Relaxed structures: R-3m Al4C3(0001) on P63mc ZnO(0001)A

4 cells of Al4C3(0001) on 4 of ZnO(0001)A, with [2-1-10] along [11-20]; the film is strained by −2.9% and −2.9% in the plane and +0.7% along its normal. The learned potential PET-MAD placed the film on the substrate, for up to three pairs of terminations. DFT then relaxed up to 6 Å on each side of the interface, with the rest of the substrate held and the rest of the film rigid, and the same atoms of each slab alone.

The strained slab of R-3m Al4C3(0001) alone (48 Al and 36 C atoms), relaxed in r2SCAN+rVV10:
84
Lattice="6.4641 0 0 -3.232 5.5981 0 0 0 38.4" pbc="T T F"
Al 1.607 0.943 7.639
Al 4.839 0.943 7.64
Al -0.009 3.742 7.64
Al 3.223 3.742 7.64
C -0.009 1.876 7.906
C 3.223 1.876 7.906
C -1.625 4.675 7.906
C 1.607 4.675 7.906
Al -0.009 1.877 9.839
Al 3.223 1.877 9.839
Al -1.625 4.676 9.839
Al 1.607 4.676 9.839
C 1.607 0.944 10.846
C 4.839 0.944 10.846
C -0.009 3.743 10.846
C 3.223 3.743 10.847
Al 3.223 0.011 11.848
Al 6.455 0.011 11.848
Al 1.607 2.81 11.848
Al 4.839 2.81 11.848
C 3.223 0.013 13.759
C 6.455 0.013 13.759
C 1.607 2.812 13.759
C 4.839 2.812 13.759
Al 1.607 0.946 14.113
Al 4.839 0.946 14.113
Al -0.009 3.745 14.113
Al 3.223 3.745 14.113
Al 3.223 0.013 15.938
Al 6.455 0.013 15.938
Al 1.607 2.812 15.938
Al 4.839 2.812 15.938
C 1.607 0.946 16.292
C 4.839 0.946 16.292
C -0.009 3.745 16.292
C 3.223 3.745 16.292
Al 1.607 0.946 18.202
Al 4.839 0.946 18.202
Al -0.009 3.745 18.202
Al 3.223 3.745 18.202
C 3.223 0.014 19.202
C 6.455 0.014 19.202
C 1.607 2.813 19.202
C 4.839 2.813 19.202
Al -0.009 1.879 20.202
Al 3.223 1.879 20.202
Al -1.625 4.678 20.202
Al 1.607 4.678 20.202
C -0.009 1.879 22.113
C 3.223 1.879 22.113
C -1.625 4.678 22.113
C 1.607 4.678 22.113
Al 3.223 0.013 22.466
Al 6.455 0.013 22.466
Al 1.607 2.812 22.466
Al 4.839 2.812 22.466
Al -0.009 1.879 24.291
Al 3.223 1.879 24.291
Al -1.625 4.678 24.291
Al 1.607 4.678 24.291
C 3.223 0.013 24.645
C 6.455 0.013 24.645
C 1.607 2.812 24.645
C 4.839 2.812 24.645
Al -0.004 0.01 26.553
Al 3.228 0.01 26.553
Al -1.62 2.809 26.553
Al 1.612 2.809 26.553
C -0.005 1.876 27.538
C 3.227 1.876 27.538
C -1.621 4.675 27.538
C 1.611 4.675 27.538
Al 1.612 0.946 28.56
Al 4.844 0.946 28.56
Al -0.004 3.745 28.56
Al 3.228 3.745 28.56
C 1.61 0.942 30.492
C 4.843 0.942 30.492
C -0.006 3.741 30.492
C 3.226 3.741 30.492
Al -0.006 1.875 30.776
Al 3.226 1.875 30.776
Al -1.622 4.674 30.776
Al 1.61 4.674 30.776

The interface (48 Al, 36 C, 36 O and 36 Zn atoms), relaxed in r2SCAN+rVV10:
156
Lattice="6.4641 0 0 -3.232 5.5981 0 0 0 61.44" pbc="T T F"
O 1.612 0.902 6.906
O -0.032 3.749 6.912
O 3.259 3.75 6.91
Zn -1.618 4.667 7.415
Zn 0.236 2.005 7.488
Zn 2.99 2.005 7.484
Zn 1.613 4.393 7.478
O -0.012 1.861 9.428
O 3.242 1.861 9.424
O 1.615 4.678 9.421
O -1.617 4.666 9.464
Zn 1.615 0.912 10.063
Zn 4.846 0.931 10.066
Zn -0.019 3.743 10.062
Zn 3.249 3.742 10.062
O 1.616 0.933 12.033
O 4.848 0.933 12.033
O 0 3.732 12.033
O 3.232 3.732 12.033
Zn 0 1.866 12.658
Zn 3.232 1.866 12.658
Zn -1.616 4.665 12.658
Zn 1.616 4.665 12.658
O 0 1.866 14.634
O 3.232 1.866 14.634
O -1.616 4.665 14.634
O 1.616 4.665 14.634
Zn 1.616 0.933 15.259
Zn 4.848 0.933 15.259
Zn 0 3.732 15.259
Zn 3.232 3.732 15.259
O 1.616 0.933 17.235
O 4.848 0.933 17.235
O 0 3.732 17.235
O 3.232 3.732 17.235
Zn 0 1.866 17.86
Zn 3.232 1.866 17.86
Zn -1.616 4.665 17.86
Zn 1.616 4.665 17.86
O 0 1.866 19.836
O 3.232 1.866 19.836
O -1.616 4.665 19.836
O 1.616 4.665 19.836
Zn 1.616 0.933 20.461
Zn 4.848 0.933 20.461
Zn 0 3.732 20.461
Zn 3.232 3.732 20.461
O 1.616 0.933 22.437
O 4.848 0.933 22.437
O 0 3.732 22.437
O 3.232 3.732 22.437
Zn 0 1.866 23.062
Zn 3.232 1.866 23.062
Zn -1.616 4.665 23.062
Zn 1.616 4.665 23.062
O 3.233 1.88 25.015
O 0 1.927 25.055
O -1.573 4.653 25.055
O 1.574 4.653 25.055
Zn 1.603 0.937 25.577
Zn 4.862 0.937 25.576
Zn 3.232 3.761 25.579
Zn 0 3.745 25.843
O 1.646 0.973 27.54
O 4.818 0.974 27.538
O 3.233 3.724 27.544
Zn 3.232 1.89 27.917
O 0.002 3.755 27.953
Zn 0 1.765 28.351
Zn -1.724 4.754 28.355
Zn 1.726 4.755 28.355
O 0.002 0.029 29.359
Al 0.007 0.043 31.139
Al 3.236 0.031 31.434
Al -1.594 2.858 31.433
Al 1.607 2.855 31.433
C 3.236 1.916 31.642
C 0.002 1.902 31.693
C -1.624 4.721 31.697
C 1.627 4.721 31.698
Al 0.002 1.896 33.612
Al 3.234 1.919 33.606
Al -1.634 4.73 33.612
Al 1.636 4.729 33.614
C 0.001 0.054 34.636
C 3.234 0.059 34.618
C 1.622 2.85 34.617
C -1.619 2.85 34.616
Al 1.622 0.99 35.622
Al 4.845 0.991 35.622
Al 0.001 3.786 35.611
Al 3.234 3.781 35.622
C 1.618 0.991 37.532
C 4.85 0.991 37.532
C 0.002 3.79 37.532
C 3.234 3.79 37.532
Al 0.002 0.058 37.886
Al 3.234 0.058 37.886
Al -1.614 2.856 37.886
Al 1.618 2.856 37.886
Al 1.618 0.991 39.711
Al 4.85 0.991 39.711
Al 0.002 3.79 39.711
Al 3.234 3.79 39.711
C 0.002 0.058 40.065
C 3.234 0.058 40.065
C -1.614 2.857 40.065
C 1.618 2.857 40.065
Al 0.002 0.058 41.975
Al 3.234 0.058 41.975
Al -1.614 2.857 41.975
Al 1.618 2.857 41.975
C 1.618 0.991 42.975
C 4.85 0.991 42.975
C 0.002 3.79 42.975
C 3.234 3.79 42.975
Al 0.002 1.924 43.975
Al 3.234 1.924 43.975
Al -1.614 4.723 43.975
Al 1.618 4.723 43.975
C 0.002 1.924 45.886
C 3.234 1.924 45.886
C -1.614 4.723 45.886
C 1.618 4.723 45.886
Al 1.618 0.991 46.239
Al 4.85 0.991 46.239
Al 0.002 3.789 46.239
Al 3.234 3.789 46.239
Al 0.002 1.924 48.064
Al 3.234 1.924 48.064
Al -1.614 4.723 48.064
Al 1.618 4.723 48.064
C 1.618 0.991 48.418
C 4.85 0.991 48.418
C 0.002 3.79 48.418
C 3.234 3.79 48.418
Al 1.618 0.985 50.326
Al 4.85 0.985 50.326
Al 0.002 3.784 50.326
Al 3.234 3.784 50.326
C 0.001 1.919 51.311
C 3.233 1.919 51.311
C -1.615 4.718 51.311
C 1.617 4.718 51.311
Al 0.004 0.053 52.333
Al 3.236 0.053 52.333
Al -1.612 2.852 52.333
Al 1.62 2.852 52.333
C 0 0.052 54.265
C 3.232 0.052 54.265
C -1.616 2.851 54.265
C 1.616 2.851 54.265
Al 0 1.919 54.549
Al 3.232 1.919 54.549
Al -1.616 4.718 54.549
Al 1.616 4.718 54.549
